In6BiSb2Te2Se (C2/m)

In6BiSb2Te2Se was derived from Y2SbTe (P4/mmm; itself a constructed crystal) by replacing 33.3% of the Te by Se in an ordered pattern, then replacing Y by In, then replacing 33.3% of the Sb by Bi in an ordered pattern.

How was it computed?
We optimised the atoms and lattice with plane-wave r2SCAN in our DFT code, keeping the symmetry. For comparison we relaxed it with the hybrid HSE06 (our DFT code) and PBEsol (our DFT code).

Computing times, on virtual CPUs of a shared AMD EPYC server
Method | k-points | One run
r2SCAN (our DFT code) | 6×6×4 | 94 s on 2 CPUs
PBEsol (our DFT code) | 6×6×4 | 1.9 min on 1 CPU
TPSS (VASP) | 6×6×4 | not given
HSE06 (our DFT code) | 6×6×4 | 96 s on 12 CPUs
One run is the wall time to compute the 12-atom cell from scratch, at fixed geometry with those k-points, plus any analysis of its bands, orbitals and charges, which differs between methods.

HSE06 tends to make a metal's bands too wide and its moments too large, so a GGA is often nearer to measurement. The density of states is a broadened average over interpolated bands, and can be 20% or more from the value at the Fermi level itself.

Where are the atoms?
The crystal is monoclinic (C2/m). Its primitive cell in fractional coordinates:
a, b, c = 6.151, 7.446, 8.664 Å; α, β, γ = 73.64°, 90°, 114.4°
In 0.9969 0.9939 0.0161
In 0.3333 0.6667 0.3333
In 0.6697 0.3394 0.6505
In 0.6707 0.3414 0.1793
In 0.996 0.9919 0.4873
In 0.3333 0.6667 0.8333
Bi 0.8333 0.6667 0.8333
Sb 0.1682 0.3364 0.169
Sb 0.4985 0.9969 0.4977
Se 0.8333 0.6667 0.3333
Te 0.1662 0.3323 0.6639
Te 0.5005 0.001 0.0028

What does the calculation predict?
Formation energy (eV/atom): r2SCAN gives −0.264, HSE06 gives −0.218, PBEsol gives −0.176
Volume per atom (Å³): r2SCAN gives 28.64, HSE06 gives 28.41, PBEsol gives 27.84
Bulk modulus (GPa): PBEsol gives 53
Density of states within 0.4 eV of E_F (states/eV per atom): r2SCAN gives 0.34, HSE06 gives 0.30, PBEsol gives 0.38
Shear modulus (GPa): PBEsol gives 23

It has no band gap in r2SCAN. It has none in HSE06 either. GAM in the program VASP disagrees on the volume per atom, giving 32.80 Å³.

What is known of its stability?
At 0 K, r2SCAN finds it unstable, with imaginary vibration at the zone centre (down to 38i cm⁻¹).